Relaxed crystal structures

Pb6CdTeO10 (C2221), relaxed in r2SCAN:
{"group": "C222_1", "cell": {"a": 9.234, "b": 11.638, "c": 11.394}, "sites": [["Pb", "4a", 0.198, 0, 0], ["Pb", "4b", 0, 0.493, 0.25], ["Pb", "8c", 0.0021, 0.2795, 0.9839], ["Pb", "8c", 0.2112, 0.2139, 0.2616], ["Cd", "4b", 0, 0.9235, 0.25], ["Te", "4a", 0.8246, 0, 0], ["O", "8c", 0.0188, 0.0604, 0.3985], ["O", "8c", 0.1251, 0.3782, 0.6537], ["O", "8c", 0.1458, 0.1728, 0.8712], ["O", "8c", 0.1694, 0.1397, 0.5925], ["O", "8c", 0.1837, 0.431, 0.8952]]}

PbTeO3 (P41), relaxed in r2SCAN:
{"group": "P4_1", "cell": {"a": 5.345, "c": 12.387}, "sites": [["Pb", "4a", 0.2448, 0.2654, 0], ["Te", "4a", 0.2339, 0.2389, 0.4914], ["O", "4a", 0.3843, -0.0706, 0.5212], ["O", "4a", 0.4634, 0.3826, 0.3944], ["O", "4a", 0.0022, 0.1043, 0.3926]]}

K3Pb3BiO6 (R3), relaxed in r2SCAN:
{"group": "R3", "cell": {"a": 12.027, "c": 7.303}, "sites": [["Bi", "3a", 0, 0, 0.99], ["Pb", "9b", 0.1683, 0.3319, 0.334], ["K", "9b", 0.8647, 0.1789, 0.1783], ["O", "9b", 0.1027, 0.1762, 0.1176], ["O", "9b", 0.2411, 0.9892, 0.5238]]}

K3NaPb4O6 (R3), relaxed in r2SCAN:
{"group": "R3", "cell": {"a": 11.728, "c": 7.23}, "sites": [["Pb", "3a", 0, 0, 0.986], ["Pb", "9b", 0.1802, 0.3374, 0.3531], ["Na", "3a", 0, 0, 0.4226], ["K", "9b", 0.866, 0.1839, 0.194], ["O", "9b", 0.1088, 0.1771, 0.1535], ["O", "9b", 0.2176, 0.9925, 0.5314]]}

KNaPb2O3 (C2), relaxed in r2SCAN:
{"group": "I2", "cell": {"a": 8.191, "b": 8.157, "c": 8.145, "beta": 89.62}, "sites": [["Pb", "4c", 0.7365, 0.985, 0.9788], ["Pb", "4c", 0.7338, 0.0176, 0.5087], ["Na", "4c", 0.963, 0.218, 0.1974], ["K", "4c", 0.9751, 0.7755, 0.2774], ["O", "4c", 0.6975, -0.0199, 0.2444], ["O", "4c", 0.7727, 0.2523, 0.9544], ["O", "2a", 0, 0.96, 0], ["O", "2b", 0, 0.0446, 0.5]]}

KNa3Pb4O6 (R3), relaxed in r2SCAN:
{"group": "R3", "cell": {"a": 11.853, "c": 6.882}, "sites": [["Pb", "3a", 0, 0, 0.962], ["Pb", "9b", 0.1752, 0.3293, 0.3384], ["K", "3a", 0, 0, 0.4491], ["Na", "9b", 0.8917, 0.2278, 0.1958], ["O", "9b", 0.0589, 0.1803, 0.1245], ["O", "9b", 0.2188, 0.9803, 0.5576]]}

K3TlPb4O6 (R3), relaxed in r2SCAN:
{"group": "R3", "cell": {"a": 12.009, "c": 7.368}, "sites": [["Pb", "3a", 0, 0, 0.986], ["Pb", "9b", 0.1752, 0.3402, 0.3324], ["Tl", "3a", 0, 0, 0.4483], ["K", "9b", 0.8651, 0.1824, 0.1806], ["O", "9b", 0.1064, 0.1769, 0.1447], ["O", "9b", 0.2338, 0.9865, 0.5184]]}

KNaPb2O3 (P2221), relaxed in r2SCAN:
{"group": "P222_1", "cell": {"a": 8.135, "b": 8.126, "c": 8.171}, "sites": [["Pb", "4e", 0.7478, 0.9801, 0.7342], ["Pb", "4e", 0.227, 0.4886, 0.2339], ["Na", "4e", 0.9581, 0.2263, 0.9661], ["K", "4e", 0.4749, 0.7264, 0.4763], ["O", "2a", 0.7318, 0, 0], ["O", "2b", 0.8131, 0.5, 0], ["O", "2c", 0, 0.1031, 0.25], ["O", "2d", 0.5, 0.48, 0.25], ["O", "4e", 0.793, 0.243, 0.7022]]}

KNaPb2O3 (P213), relaxed in r2SCAN:
{"group": "P2_13", "cell": {"a": 8.17}, "sites": [["Pb", "4a", 0.9965, 0.9965, 0.9965], ["Pb", "4a", 0.4758, 0.4758, 0.4758], ["K", "4a", 0.2302, 0.2302, 0.2302], ["Na", "4a", 0.7206, 0.7206, 0.7206], ["O", "12b", 0.9475, 0.0366, 0.2568]]}

KNaPb2O3 (P1), relaxed in r2SCAN:
{"group": "P1", "cell": {"a": 7.193, "b": 7.271, "c": 7.124, "alpha": 109.84, "beta": 108.92, "gamma": 111.05}, "sites": [["Pb", "1a", 0.962, 0.962, 0.962], ["Pb", "1a", 0.5038, 0.4969, -0.0103], ["Pb", "1a", -0.0028, 0.5193, 0.494], ["Pb", "1a", 0.4863, 0.0009, 0.5179], ["K", "1a", 0.4446, 0.4452, 0.4423], ["K", "1a", 0.0362, 0.4994, 1.0024], ["Na", "1a", 0.9585, 0.0788, 0.5045], ["Na", "1a", 0.5131, 0.9747, 0.084], ["O", "1a", 0.1906, 0.2118, 0.9124], ["O", "1a", 0.9365, 0.2086, 0.2199], ["O", "1a", 0.2357, 0.9674, 0.2178], ["O", "1a", 0.7561, 0.295, 0.5518], ["O", "1a", 0.5574, 0.7667, 0.301], ["O", "1a", 0.307, 0.5823, 0.765]]}
